Relaxed structures: amorphous SiO2/HfO2 with an oxide layer of 75% Dy and 25% Mg

Each slab has the added oxide between SiO2 below and HfO2 above. Learned potentials melted, quenched and relaxed it. DFT then relaxed only its middle, for up to 12 steps.

A slab (Dy6Hf24Mg2O107Si24), relaxed in r2SCAN:
163
Lattice="10.5 0 0 0 10.5 0 0 0 29" pbc="T T F"
O 2.996 5.014 5.11
O 5.366 3.873 5.511
O 5.246 6.572 5.451
Si 4.455 5.193 5.813
O 7.318 8.254 6.045
O 0.257 4.085 6.074
O 7.016 1.911 6.25
Si 1.819 4.564 6.177
O 10.146 8.079 6.399
Si 5.887 7.631 6.535
O 3.101 0.407 6.631
O 2.465 3.141 6.699
Si 5.922 2.995 6.771
O 1.563 6.036 6.841
O 4.772 8.794 6.788
Si 8.675 8.676 6.883
O 8.685 10.321 6.932
O 2.119 8.527 7.217
Si 8.118 1.306 7.284
Si 0.922 7.451 7.28
Si 3.167 1.871 7.379
O 9.255 2.443 7.394
Si 3.418 9.474 7.364
O 4.739 2.2 7.527
Si 10.026 3.853 7.528
O 4.248 5.209 7.471
O 6.521 4.073 7.862
O 9.201 5.213 7.928
O 6.17 6.789 7.909
O 8.483 7.932 8.309
Si 5.619 5.339 8.381
O 7.323 1.287 8.698
O 0.644 3.569 8.682
O 2.486 1.594 8.834
Si 9.276 6.598 8.827
O 0.328 7.123 8.773
O 3.622 9.763 8.967
Si 3.132 0.509 9.832
O 5.398 5.439 9.944
Si 7.904 1.472 10.221
O 9.059 2.626 10.191
Si 0.096 3.207 10.238
O 8.646 6.335 10.265
O 4.279 1.177 10.709
O 8.441 0.05 10.821
O 2.097 10.279 10.871
O 0.892 2.042 11.053
O 0.201 4.569 11.106
O 6.719 1.876 11.228
Si 5.175 6.214 11.364
O 4.086 7.371 11.389
Si 8.182 6.76 11.744
Si 1.204 0.706 11.912
Si 5.379 1.266 11.908
O 6.584 6.937 11.864
O 8.747 8.238 12.161
Si 8.917 9.873 12.225
O 4.994 4.962 12.337
O 10.486 10.237 12.324
Dy 3.594 9.075 12.533
O 5.432 10.265 12.543
Si 10.336 5.108 12.615
O 8.685 5.484 12.644
O 4.916 2.356 12.98
O 0.478 6.46 13.144
O 2.134 0.875 13.183
O 0.025 3.759 13.538
Si 4.602 3.876 13.465
O 8.214 10.298 13.614
O 3.016 4.047 13.8
O 4.417 8.174 14.245
Dy 6.595 8.77 14.228
Mg 2.04 2.443 14.314
O 5.451 4.212 14.82
O 7.891 7.157 14.864
Dy 10.204 7.363 15.024
Si 10.076 3.718 15.144
O 8.652 2.919 15.287
Dy 7.444 5.052 15.329
O 9.714 5.266 15.479
O 1.953 6.702 15.701
Dy 8.619 0.649 15.844
O 3.404 2.262 15.761
O 3.379 9.991 15.831
O 0.831 3.029 15.858
Dy 3.385 4.651 15.971
O 10.291 9.604 15.963
O 6.739 9.889 16.037
Hf 3.485 7.935 16.056
O 4.794 6.38 16.348
Si 3.338 0.902 16.57
O 7.094 4.614 17.544
O 2.04 0.843 17.596
O 4.565 1.031 17.743
O 9.87 1.042 17.749
O 7.202 1.232 17.746
O 2.074 4.739 17.744
O 9.913 7.826 17.814
O 1.979 8.149 17.787
O 4.618 4.339 17.928
O 7.054 7.956 17.905
O 4.551 8.341 17.857
Hf 0.551 9.755 17.89
Mg 0.72 2.877 18
O 10.044 4.622 17.994
Hf 6.111 9.803 18.015
Hf 0.784 6.269 18.243
Hf 5.876 6.318 18.155
Hf 6.013 2.844 18.253
Hf 8.669 1.137 19.378
Hf 3.247 4.495 19.423
Hf 8.684 4.555 19.405
Hf 8.559 7.987 19.362
Hf 3.25 1.026 19.492
O 2.217 2.763 19.455
Hf 3.266 8.207 19.463
O 7.506 9.847 19.464
O 7.434 2.914 19.609
O 7.471 6.206 19.579
O 2.197 6.355 19.686
O 9.972 9.771 19.702
O 2.12 9.863 19.658
O 4.719 6.335 19.775
O 4.742 9.88 19.846
O 4.774 2.698 19.864
O 9.947 2.757 19.864
O 10.007 6.326 19.892
O 3.591 1.066 21.522
O 8.842 1.066 21.512
O 3.592 4.544 21.521
O 8.843 4.543 21.513
O 3.605 8.054 21.517
O 8.856 8.054 21.508
O 0.872 1.056 21.718
O 6.12 1.056 21.717
O 0.872 4.549 21.719
O 6.121 4.549 21.717
O 0.883 8.053 21.709
O 6.131 8.053 21.705
Hf 5.004 2.803 22.008
Hf 10.256 2.802 22.002
Hf 5.016 6.302 21.999
Hf 10.268 6.301 21.995
Hf 5.016 9.804 22.001
Hf 10.268 9.803 21.993
Hf 2.346 1.054 23.109
Hf 7.599 1.055 23.1
Hf 2.347 4.549 23.108
Hf 7.599 4.549 23.101
Hf 2.354 8.051 23.102
Hf 7.605 8.052 23.093
O 1.198 2.802 23.531
O 3.642 2.805 23.49
O 6.451 2.804 23.53
O 8.892 2.804 23.481
O 1.209 6.305 23.526
O 3.65 6.302 23.472
O 6.46 6.307 23.521
O 8.9 6.301 23.463
O 1.208 9.799 23.524
O 3.65 9.805 23.473
O 6.462 9.8 23.523
O 8.901 9.806 23.462

A slab (Dy6Hf24Mg2O107Si24), relaxed in r2SCAN:
163
Lattice="10.5 0 0 0 10.5 0 0 0 29" pbc="T T F"
O 10.183 8.895 5.214
O 0.717 1.18 5.437
O 9.416 6.224 5.485
O 10.373 3.712 5.562
O 7.665 4.291 5.834
O 4.187 0.811 5.931
Si 0.645 10.102 5.909
O 5.076 3.48 5.977
Si 9.2 7.764 5.98
O 7.568 8.087 6.033
O 2.51 2.918 6.113
Si 9.216 4.729 6.138
O 2.205 9.547 6.064
Si 0.905 2.618 6.239
O 4.89 8.663 6.387
Si 3.995 2.358 6.505
O 5.842 6.102 6.544
Si 6.223 4.49 6.582
Si 3.746 9.859 6.605
Si 6.169 7.696 6.842
O 10.27 10.38 7.242
O 9.73 7.758 7.514
O 9.373 4.705 7.769
O 0.59 2.769 7.859
O 4.166 2.169 8.126
O 6.368 3.982 8.11
O 3.679 10.112 8.225
Si 9.988 9.17 8.256
O 6.127 0.39 8.407
O 6.428 7.874 8.466
Si 10.389 3.931 8.781
Si 4.596 0.791 8.888
O 0.977 9.071 8.876
O 8.571 9.499 8.933
Si 7.458 0.12 9.321
O 8.323 1.492 9.259
O 0.958 5.002 9.443
Si 6.204 4.348 9.679
O 5.451 5.796 9.76
Si 6.032 7.283 9.936
O 9.882 3.273 10.132
O 2.288 7.081 10.082
Si 1.352 8.418 10.28
O 4.252 0.779 10.427
Si 9.273 1.825 10.519
O 5.589 3.149 10.484
O 7.6 4.694 10.556
Si 1.895 5.597 10.602
O 4.853 8.173 10.719
O 7.005 10.399 10.866
O 10.373 0.794 10.971
O 7.263 7.433 11.017
O 3.114 4.614 11.064
O 0.021 8.062 11.104
O 2.373 9.499 11.057
O 8.229 2.311 11.722
Si 3.774 8.9 11.742
Dy 5.708 1.52 11.826
Si 7.916 3.899 11.929
Mg 6.432 8.956 12.001
O 1.195 5.908 12.117
Dy 1.648 0.988 12.2
Dy 9.119 6.924 12.232
Si 3.01 3.746 12.446
O 1.428 3.288 12.484
O 9.184 4.678 12.613
O 4.729 9.834 12.629
O 3.701 2.293 12.681
O 2.992 7.789 12.68
O 6.679 3.782 13.009
Si 1.695 7.02 13.224
O 3.551 4.56 13.733
O 10.226 1.568 13.779
O 0.268 7.549 13.822
O 7.035 8.365 13.768
Hf 10.478 3.441 13.917
O 6.673 1.381 13.99
O 2.137 0.398 14.173
Si 6.843 2.936 14.436
O 5.08 6.521 14.406
O 2.309 6.495 14.678
O 7.78 6.125 14.755
Si 6.541 7.151 14.777
Si 3.768 5.686 14.888
Dy 3.512 1.808 15.02
O 8.278 3.376 15.077
Mg 0.429 0.346 15.152
O 1.578 3.085 15.215
Dy 6.745 10.1 15.329
O 5.574 3.286 15.386
O 10.382 4.873 15.566
O 4.845 0.305 15.933
Hf 0.573 7.251 15.976
O 6.349 7.914 16.206
O 0.594 9.179 16.222
Hf 8.462 5.047 16.406
O 3.837 5.211 16.416
O 8.357 10.459 16.641
O 0.575 1.315 16.915
Hf 0.601 3.313 16.982
O 9.521 6.703 17.183
O 1.926 6.918 17.273
O 3.725 2.193 17.37
Hf 5.235 3.847 17.384
O 6.652 5.471 17.387
O 9.286 3.732 17.751
Hf 4.543 0.236 17.914
O 2.94 9.69 17.978
O 6.599 2.743 18.12
Hf 1.081 10.26 18.084
Hf 6.23 7.382 18.226
O 6.119 9.552 18.192
O 1.751 3.996 18.385
Hf 8.163 10.034 18.512
Hf 2.787 5.885 18.674
O 10.105 9.18 18.848
O 7.896 8.075 19.037
O 4.161 4.244 19.08
O 4.538 6.86 19.058
Hf 9.73 7.103 19.266
Hf 2.988 2.545 19.356
O 1.433 1.173 19.52
Dy 8.019 3.293 19.576
O 8.249 1.068 19.702
O 4.456 1.185 19.692
O 8.383 5.709 19.721
O 1.098 6.31 19.708
O 2.917 2.343 21.37
O 6.416 2.34 21.371
O 9.923 2.345 21.372
O 2.915 7.592 21.369
O 6.42 7.589 21.367
O 9.927 7.595 21.37
O 2.913 5.065 21.567
O 6.416 5.062 21.564
O 9.917 5.065 21.564
O 2.918 10.315 21.57
O 6.417 10.313 21.564
O 9.919 10.315 21.569
Hf 4.664 6.177 21.849
Hf 1.168 0.93 21.857
Hf 4.666 0.929 21.855
Hf 8.166 0.927 21.856
Hf 1.166 6.182 21.853
Hf 8.165 6.177 21.851
Hf 2.913 3.592 22.956
Hf 6.413 3.591 22.955
Hf 9.916 3.594 22.956
Hf 2.917 8.841 22.956
Hf 6.417 8.839 22.953
Hf 9.92 8.843 22.958
O 1.167 2.301 23.329
O 4.665 2.296 23.329
O 8.162 2.296 23.327
O 1.167 7.549 23.329
O 4.668 7.544 23.322
O 8.167 7.546 23.323
O 1.163 4.743 23.382
O 4.665 4.737 23.377
O 8.165 4.738 23.378
O 1.169 9.991 23.386
O 4.669 9.986 23.381
O 8.165 9.987 23.381

A slab (Dy6Hf24Mg2O107Si24), relaxed in r2SCAN:
163
Lattice="10.5 0 0 0 10.5 0 0 0 29" pbc="T T F"
O 1.71 0.561 5.305
O 2.025 3.406 5.433
O 8.828 3.955 5.744
O 2.77 6.049 5.695
O 9.518 6.581 5.685
O 4.935 7.755 5.808
O 2.35 8.626 5.813
O 10.242 9.147 5.779
Si 1.447 2 6.026
O 10.325 1.927 6.149
Si 1.227 9.735 6.148
O 7.623 1.511 6.253
Si 3.375 7.465 6.263
Si 2.111 4.739 6.409
O 7.717 8.217 6.359
Si 8.882 2.516 6.521
Si 9.522 5.212 6.527
Si 9.323 7.994 6.467
Si 6.15 8.318 6.779
O 0.576 4.932 6.907
O 5.924 9.937 6.872
Si 6.875 0.625 7.42
O 2.175 1.933 7.483
O 3.033 4.495 7.704
O 1.116 10.161 7.738
O 8.635 5.38 7.895
O 3.365 7.484 7.889
O 9.944 7.774 7.973
O 8.842 2.826 8.118
O 5.944 7.46 8.159
O 8.086 10.448 8.265
O 5.98 1.523 8.412
Si 1.67 0.915 8.636
Si 8.258 4.146 8.87
Si 4.543 7.228 8.978
O 0.12 1.345 9.134
O 6.67 3.954 9.093
Si 3.292 4.516 9.287
Si 9.29 0.428 9.356
Si 5.689 2.725 9.408
O 4.167 3.153 9.511
O 4.297 5.763 9.611
Si 9.592 7.96 9.602
O 2.57 0.869 9.896
O 9.904 9.53 9.938
O 4.718 8.304 10.149
O 2.062 4.32 10.264
O 8.113 7.762 10.331
O 8.893 4.003 10.364
O 8.568 1.271 10.568
O 10.452 6.947 10.591
O 2.352 7.582 10.786
O 6.034 2.312 10.921
Dy 2.078 2.428 11.345
Si 9.103 2.661 11.275
Si 3.63 8.474 11.376
Si 1.105 7.073 11.723
O 3.667 9.951 11.874
O 0.017 2.552 11.956
Si 7.898 7.895 11.952
Si 6.352 2.77 12.384
O 6.424 8.406 12.408
O 7.997 2.766 12.572
O 7.867 6.371 12.575
O 8.824 9.085 12.622
O 3.95 7.499 12.726
O 1.382 5.812 12.835
O 0.863 8.337 12.806
O 5.923 4.207 13.054
O 1.768 0.876 13.236
O 2.926 3.454 13.221
O 5.602 1.621 13.264
Mg 3.869 0.288 13.507
Si 5.287 7.979 13.527
Hf 0.258 10.157 13.473
Si 6.86 5.525 13.565
Dy 7.34 10.479 13.796
Si 1.989 4.627 13.853
O 9.374 0.881 14.074
O 5.88 6.63 14.254
O 5.006 9.315 14.366
O 0.779 3.688 14.502
O 7.699 4.793 14.721
Dy 1.778 7.463 14.749
Mg 2.041 2.183 14.757
Dy 9.136 3.027 14.776
O 2.872 5.397 15.024
O 3.768 1.317 15.209
Hf 5.349 2.508 15.206
O 7.184 1.942 15.255
O 0.81 9.697 15.329
O 0.16 6.476 15.42
O 7.387 9.718 15.691
O 5.175 4.04 16.462
O 1.68 1.788 16.761
O 9.221 4.241 16.769
Dy 7.166 5.412 16.831
O 9.053 1.636 16.859
O 5.267 6.685 16.95
O 2.263 7.13 16.885
Hf 0.187 0.334 17.025
Hf 3.593 5.43 17.043
Dy 3.499 0.382 17.14
O 5.535 1.42 17.099
O 1.799 4.481 17.131
Hf 0.076 5.7 17.146
O 8.78 6.804 17.107
Hf 7.431 0.293 17.231
O 9.245 9.749 17.814
O 1.567 9.829 17.986
O 3.932 9.101 18.274
O 7.095 3.928 18.448
O 6.901 9.172 18.373
Hf 8.966 2.931 18.536
Hf 1.811 2.984 18.549
Hf 5.43 2.801 18.598
O 3.764 4.007 18.588
Hf 5.419 7.834 18.562
Hf 8.699 8.002 18.598
Hf 2.119 8.054 18.604
O 0.089 4.094 18.904
O 0.211 6.979 18.854
O 0.176 1.53 18.956
O 3.57 1.533 18.975
O 7.248 1.476 19.041
O 3.636 6.621 19.039
O 7.119 6.671 19.073
O 1.899 2.63 20.68
O 5.399 2.637 20.685
O 8.893 2.634 20.674
O 1.907 7.878 20.675
O 5.414 7.885 20.679
O 8.898 7.88 20.67
O 1.906 0.103 20.867
O 5.404 0.107 20.875
O 8.9 0.106 20.864
O 1.904 5.351 20.876
O 5.403 5.357 20.882
O 8.903 5.351 20.872
Hf 0.152 1.218 21.153
Hf 3.654 1.221 21.166
Hf 7.152 1.225 21.159
Hf 0.153 6.464 21.157
Hf 3.654 6.469 21.164
Hf 7.156 6.473 21.161
Hf 1.9 3.88 22.268
Hf 5.401 3.887 22.272
Hf 8.899 3.881 22.264
Hf 1.905 9.132 22.258
Hf 5.409 9.135 22.264
Hf 8.904 9.133 22.254
O 0.144 2.584 22.629
O 3.647 2.587 22.642
O 7.152 2.592 22.637
O 0.153 7.837 22.623
O 3.659 7.838 22.634
O 7.163 7.841 22.636
O 0.151 5.028 22.691
O 3.648 5.03 22.696
O 7.153 5.035 22.693
O 0.155 10.278 22.678
O 3.654 10.278 22.688
O 7.157 10.285 22.686

A slab (Dy6Hf24Mg2O107Si24), relaxed in r2SCAN:
163
Lattice="10.5 0 0 0 10.5 0 0 0 29" pbc="T T F"
O 8.546 9.016 5.152
O 9.991 1.163 5.349
O 8.214 6.169 5.382
O 1.482 3.083 5.778
O 9.409 3.753 5.795
Si 7.879 7.685 5.916
Si 9.007 10.452 5.904
O 6.736 4.058 5.978
O 7.59 0.715 6.121
Si 10.462 2.546 6.139
O 2.165 5.665 6.061
O 6.249 7.796 6.071
Si 8.198 4.75 6.225
O 4.088 3.887 6.399
O 3.49 7.952 6.365
Si 2.477 4.132 6.546
O 5.176 10.099 6.587
Si 4.969 8.501 6.809
Si 5.566 3.624 7.027
Si 2.273 7.023 6.96
O 0.841 7.789 7.009
Si 6.334 0.602 7.139
O 9.816 9.944 7.229
O 5.664 2.043 7.339
O 8.616 7.689 7.354
O 10.492 2.224 7.721
Si 10.016 8.405 7.73
O 8.33 4.993 7.842
O 2.137 4.033 8.131
O 5.89 4.426 8.426
O 4.992 8.235 8.398
O 6.987 0.029 8.504
O 2.608 6.528 8.485
Si 7.31 4.896 9.106
O 8.533 1.87 9.312
Si 10.168 1.953 9.257
Si 2.353 5.181 9.273
O 9.975 8.421 9.332
O 6.767 6.381 9.398
Si 5.883 7.695 9.703
Si 7.504 0.758 9.875
O 0.734 0.884 9.883
O 10.366 3.278 10.112
O 7.283 8.525 10.214
O 3.516 4.707 10.286
O 1.078 5.485 10.252
O 7.815 4.343 10.516
Si 8.871 8.767 10.464
O 3.37 1.252 10.628
O 6.188 1.298 10.692
O 8.655 10.398 10.726
Si 1.931 0.465 10.938
O 2.276 9.422 11.047
Si 0.496 4.271 11.134
O 5.112 7.684 11.089
Si 4.744 1.504 11.493
Si 3.339 4.134 11.785
O 9.508 8.192 11.81
O 1.744 3.557 11.932
O 4.517 3.051 12.002
Si 8.131 4.791 12.046
O 9.838 4.82 12.144
Mg 6.668 7.791 12.266
O 1.429 0.758 12.516
O 7.803 6.239 12.609
O 4.795 0.548 12.81
O 9.433 1.83 12.941
O 3.296 5.309 12.893
O 7.536 3.655 13.005
Dy 9.767 10.109 13.057
O 7.522 9.349 13.152
Dy 2.77 9.353 13.154
Dy 10.101 6.785 13.54
O 0.848 8.485 13.739
Si 8.327 2.548 13.908
Dy 0.768 2.347 14.162
Hf 6.174 10.271 14.178
O 4.7 8.792 14.266
Si 2.624 4.971 14.369
O 1.014 5.227 14.444
O 7.257 1.478 14.451
O 2.848 3.354 14.575
O 10.46 0.322 15.036
O 9.299 3.327 14.974
O 2.801 0.135 15.258
O 3.502 5.853 15.384
O 9.002 6.718 15.576
O 7.22 8.975 15.752
Dy 3.87 2.031 15.996
O 5.493 0.264 16.208
O 6.409 6.526 16.166
Si 7.714 7.463 16.222
Mg 9.642 4.784 16.25
Dy 4.038 8.96 16.301
O 1.196 2.22 16.413
O 5.564 3.492 16.415
Hf 1.131 0.086 16.578
Hf 4.831 5.536 16.805
O 2.051 8.857 17.238
Hf 6.895 9.974 17.584
O 3.233 4.098 17.694
O 8.3 4.274 17.695
O 4.029 7.173 17.749
O 2.872 1.113 17.832
O 7.988 8.024 17.778
O 7.726 1.225 17.893
Hf 6.692 3.122 18.005
O 0.332 4.63 17.968
O 10.341 0.053 18.187
Hf 1.546 3.028 18.175
O 5.245 9.887 18.62
O 5.709 4.898 18.656
Hf 2.458 7.815 18.97
O 0.481 7.516 19.072
O 5.208 2.368 19.197
Hf 3.978 0.734 19.443
Hf 9.183 1.018 19.416
Hf 9.367 4.332 19.386
O 0.029 2.558 19.472
Hf 9.161 7.881 19.466
Hf 4.058 4.301 19.558
O 2.753 2.673 19.947
O 8.011 2.797 19.905
O 2.864 5.97 19.925
O 8.429 6.105 19.923
O 2.773 9.584 19.938
O 8.186 9.703 19.852
O 4.048 0.871 21.589
O 9.3 0.873 21.597
O 4.047 4.375 21.59
O 9.297 4.376 21.597
O 4.049 7.873 21.589
O 9.3 7.872 21.596
O 1.521 0.878 21.788
O 6.773 0.88 21.788
O 1.519 4.377 21.785
O 6.772 4.379 21.789
O 1.522 7.877 21.787
O 6.773 7.879 21.79
Hf 2.635 2.629 22.073
Hf 7.887 2.629 22.08
Hf 2.636 6.127 22.073
Hf 7.887 6.128 22.082
Hf 2.637 9.627 22.074
Hf 7.888 9.629 22.081
Hf 0.052 0.877 23.18
Hf 5.299 0.877 23.174
Hf 0.052 4.377 23.18
Hf 5.3 4.377 23.174
Hf 0.052 7.877 23.179
Hf 5.3 7.877 23.175
O 4.005 2.626 23.544
O 4.007 6.129 23.545
O 4.007 9.625 23.547
O 1.198 2.628 23.601
O 6.446 2.628 23.602
O 9.256 2.629 23.553
O 1.2 6.126 23.6
O 6.447 6.127 23.602
O 9.257 6.129 23.556
O 1.199 9.629 23.6
O 6.446 9.63 23.601
O 9.258 9.625 23.554

A slab (Dy6Hf24Mg2O107Si24), relaxed in r2SCAN:
163
Lattice="10.5 0 0 0 10.5 0 0 0 29" pbc="T T F"
O 1.194 2.421 5.158
O 9.444 0.815 5.517
O 1.853 4.984 5.541
O 3.773 2.955 5.583
O 1.628 7.661 5.636
O 5.391 8.342 5.792
O 7.312 9.922 5.817
O 5.031 0.62 5.932
Si 2.246 3.444 5.876
O 3.962 6.274 5.862
O 1.341 10.381 5.937
Si 0.433 1.247 5.98
O 9.752 8.802 6.106
Si 2.404 6.354 6.231
O 6.418 5.698 6.363
Si 0.856 8.887 6.374
Si 5.823 9.786 6.405
Si 8.786 10.09 6.369
Si 4.861 2.137 6.49
O 6.269 3.005 6.502
Si 5.295 6.881 6.505
Si 6.443 4.4 7.355
O 0.125 1.775 7.483
O 2.088 3.343 7.475
O 2.34 6.485 7.86
O 4.353 1.982 8.041
O 1.108 8.76 7.972
O 5.719 9.681 8.034
O 8.699 10.322 7.985
O 5.27 7.155 8.107
O 5.158 4.375 8.351
O 7.704 4.504 8.386
Si 0.986 2.712 8.463
Si 1.553 7.498 8.873
Si 5.941 8.342 8.963
Si 4.564 3.126 9.132
O 0.121 3.906 9.11
O 7.527 8.243 9.224
Si 8.27 9.688 9.395
O 1.8 1.833 9.54
O 0.433 6.569 9.576
O 7.216 0.229 10.048
O 2.488 8.127 10.027
Si 7.802 4.302 10.065
O 8.14 2.688 10.153
Si 0.123 5.1 10.207
O 5.057 8.6 10.289
O 9.522 9.538 10.389
O 4.379 2.937 10.622
O 9.079 5.129 10.677
O 3.273 0.046 10.988
Si 2.094 1.203 10.988
Si 7.531 1.476 11.015
O 6.544 4.655 10.965
Si 3.593 8.861 10.962
O 1.2 4.658 11.313
O 0.761 0.53 11.55
Si 9.877 10.292 11.786
O 6.349 1.86 11.992
O 8.685 0.904 12.088
O 2.456 2.33 12.091
Si 2.205 3.969 12.43
O 3.57 4.829 12.42
O 3.596 8.449 12.493
Hf 5.501 3.947 12.727
O 10.055 9.287 12.993
Dy 4.224 0.675 13.263
O 7.941 7.591 13.255
O 7.418 3.621 13.605
O 1.526 3.993 13.852
O 6.103 10.48 13.857
Hf 7.367 1.614 13.999
O 4.897 2.568 13.973
Dy 3.633 6.735 13.961
Si 9.035 8.486 13.998
O 5.455 5.354 14.205
Dy 8.196 5.634 14.262
O 9.328 1.479 14.786
O 9.963 7.462 14.871
O 2.989 0.419 14.97
Mg 6.297 8.89 14.987
O 8.313 9.544 14.989
Dy 0.585 2.796 15.346
O 4.672 7.897 15.365
O 9.587 4.418 15.502
O 2.102 6.839 15.632
O 7.237 6.604 15.883
O 7 1.492 15.985
Si 2.682 0.13 16.505
Hf 8.788 0.486 16.521
Hf 0.549 7.633 16.543
Dy 5.684 5.034 16.564
O 1.902 9.212 16.714
Mg 3.446 7.833 16.851
O 1.728 1.353 17.012
O 6.654 9.472 16.992
O 1.278 4.057 17.105
O 9.653 9.283 17.316
O 9.871 2.251 17.387
O 7.387 4.212 17.487
Hf 9.257 4.279 17.465
O 9.398 6.501 17.501
Hf 7.566 7.737 17.498
O 4.059 10.478 17.485
Hf 6.015 0.955 17.665
O 5.01 2.782 17.714
O 3.629 5.663 17.7
Si 2.12 5.088 18.017
O 5.949 6.713 18.095
O 1.258 6.446 18.295
O 7.872 0.753 18.389
Hf 1.099 2.297 18.728
O 3.301 8.191 18.855
O 2.429 3.978 19.251
O 10.118 4.583 19.416
O 8.27 7.846 19.391
O 2.795 1.33 19.523
Hf 4.245 2.939 19.531
Hf 9.904 6.633 19.532
Hf 4.585 6.703 19.506
Dy 9.278 9.923 19.533
Hf 3.85 9.972 19.614
O 5.347 1.046 19.774
O 0.145 1.145 19.967
O 5.14 4.722 20.02
O 0.313 8.293 20.079
O 5.384 8.447 20.112
O 4.193 2.976 21.678
O 9.443 2.977 21.677
O 4.192 6.479 21.677
O 9.442 6.479 21.676
O 4.192 9.976 21.676
O 9.442 9.979 21.675
O 1.471 2.97 21.873
O 6.72 2.971 21.874
O 1.47 6.468 21.872
O 6.721 6.469 21.875
O 1.47 9.97 21.873
O 6.72 9.97 21.872
Hf 0.357 1.22 22.162
Hf 5.607 1.219 22.16
Hf 0.358 4.72 22.161
Hf 5.608 4.721 22.162
Hf 0.358 8.22 22.159
Hf 5.608 8.22 22.161
Hf 2.943 2.969 23.263
Hf 8.194 2.97 23.263
Hf 2.943 6.469 23.262
Hf 8.194 6.47 23.261
Hf 2.944 9.968 23.261
Hf 8.194 9.97 23.262
O 4.239 1.222 23.633
O 9.489 1.225 23.635
O 4.238 4.724 23.634
O 9.489 4.725 23.631
O 4.239 8.224 23.634
O 9.489 8.225 23.632
O 1.798 1.219 23.687
O 7.048 1.22 23.686
O 1.797 4.719 23.687
O 7.048 4.72 23.69
O 1.798 8.218 23.685
O 7.049 8.22 23.686

A slab (Dy6Hf24Mg2O107Si24), relaxed in r2SCAN:
163
Lattice="10.5 0 0 0 10.5 0 0 0 29" pbc="T T F"
O 4.05 3.231 5.295
O 6.595 4.036 5.367
O 1.349 4.02 5.547
O 7.47 6.649 5.558
O 6.12 1.372 5.704
O 5.039 7.69 5.713
O 3.249 5.728 5.777
Si 5.555 2.891 5.879
O 6.96 9.418 5.914
Si 2.902 4.169 6.027
O 9.084 4.483 5.966
Si 7.578 5.099 6.132
Si 6.583 7.89 6.194
O 8.576 0.774 6.386
Si 0.034 3.964 6.532
Si 3.808 7.034 6.542
Si 7.029 0.372 6.64
O 2.605 8.134 6.651
O 0.008 2.388 6.919
O 0.534 10.145 6.883
Si 9.966 0.881 7.196
O 5.448 2.96 7.486
Si 1.488 8.949 7.537
O 2.979 3.756 7.618
O 0.316 5.029 7.723
O 6.995 5.216 7.667
O 6.71 7.757 7.818
O 4.504 6.445 7.915
O 0.514 7.755 8.093
O 6.599 0.377 8.265
Si 4.164 3.02 8.443
Si 6.077 6.374 8.385
O 2.411 9.719 8.623
O 9.461 0.794 8.726
Si 0.559 6.25 8.734
O 3.743 1.508 8.851
Si 5.364 0.623 9.358
O 1.991 6.068 9.447
O 4.819 3.897 9.727
O 9.793 5.871 9.744
O 9.878 3.111 9.98
O 6.11 6.182 9.97
O 5.083 9.715 10.021
Si 9.899 1.489 10.092
Si 1.861 10.148 10.182
O 0.912 0.987 10.315
O 6.193 1.592 10.467
O 7.611 4.203 10.455
Si 9.252 4.52 10.504
Si 6.048 4.639 10.486
O 0.83 8.913 10.666
Si 2.219 5.681 10.987
O 8.851 0.975 11.287
O 2.938 10.306 11.323
O 3.672 6.332 11.432
O 1.996 4.249 11.584
Si 7.162 1.183 11.733
O 1.115 6.552 11.863
Si 0.657 8.1 12.04
O 5.742 4.794 12.127
O 9.546 4.757 12.059
Dy 4.647 9.367 12.069
O 6.506 10.415 12.455
Si 4.469 5.712 12.695
O 9.66 8.132 12.664
O 7.539 2.342 12.821
O 1.772 8.537 13.141
Mg 9.458 1.43 13.325
Dy 7.923 4.411 13.358
O 5.125 7.083 13.364
Dy 1.092 4.848 13.562
O 3.615 4.899 13.758
O 7.64 6.802 13.867
O 0.367 0.115 13.984
O 10.23 3.167 14.023
Si 9.184 7.443 14.084
Si 1.76 9.763 14.195
O 3.273 10.296 14.235
O 10.12 6.206 14.42
Si 6.183 6.99 14.645
O 9.048 8.6 15.211
O 8.723 1.316 15.348
O 5.924 5.561 15.434
O 8.174 4.296 15.496
O 6.077 8.244 15.579
O 5.032 2.077 15.715
Dy 4.163 4.047 15.741
O 1.387 9.105 15.689
Mg 4.282 0.284 15.785
Hf 9.724 2.983 15.907
O 1.944 4.853 15.869
Hf 9.918 10.22 15.96
O 0.645 1.387 16.274
Dy 6.69 1.659 17.123
Hf 7.216 5.057 17.187
O 5.525 10.276 17.273
O 8.418 6.664 17.424
O 2.964 0.042 17.484
O 3.148 6.93 17.492
O 8.321 10.385 17.453
O 8.33 3.226 17.619
O 0.414 3.522 17.568
Dy 6.929 8.511 17.569
Hf 1.916 8.602 17.585
O 2.993 3.27 17.658
O 5.632 3.84 17.692
Hf 1.729 5.24 17.799
Hf 1.677 1.689 17.924
O 0.634 7.076 17.957
O 0.316 9.819 17.968
O 5.916 6.439 18.131
Hf 4.426 10.399 19.035
O 5.525 1.606 19.099
Hf 9.484 6.681 19.115
Hf 4.358 7.014 19.131
Hf 9.346 0.004 19.195
Hf 4.35 3.223 19.163
Hf 9.571 3.375 19.206
O 0.243 1.61 19.299
O 5.497 8.709 19.317
O 0.292 5.084 19.404
O 3.27 5.14 19.499
O 2.909 8.692 19.488
O 3.023 1.61 19.635
O 8.211 5.061 19.557
O 8.551 8.572 19.552
O 8.254 1.636 19.68
O 4.2 3.365 21.274
O 9.45 3.367 21.269
O 4.198 6.863 21.268
O 9.447 6.865 21.262
O 4.203 10.369 21.273
O 9.451 10.37 21.267
O 1.67 3.366 21.468
O 6.919 3.364 21.467
O 1.667 6.866 21.457
O 6.918 6.865 21.456
O 1.673 10.368 21.468
O 6.92 10.364 21.464
Hf 8.034 5.115 21.746
Hf 2.784 8.615 21.749
Hf 8.034 8.615 21.744
Hf 2.787 1.618 21.758
Hf 8.036 1.615 21.751
Hf 2.784 5.118 21.752
Hf 0.195 6.865 22.849
Hf 0.195 3.366 22.857
Hf 5.448 3.364 22.859
Hf 5.447 6.863 22.852
Hf 0.197 10.365 22.855
Hf 5.448 10.363 22.858
O 4.15 1.618 23.238
O 9.398 1.618 23.229
O 4.148 5.119 23.229
O 9.397 5.121 23.225
O 4.15 8.614 23.224
O 9.399 8.617 23.219
O 1.341 1.616 23.282
O 6.593 1.612 23.278
O 1.339 5.119 23.276
O 6.592 5.116 23.273
O 1.342 8.613 23.274
O 6.593 8.611 23.274
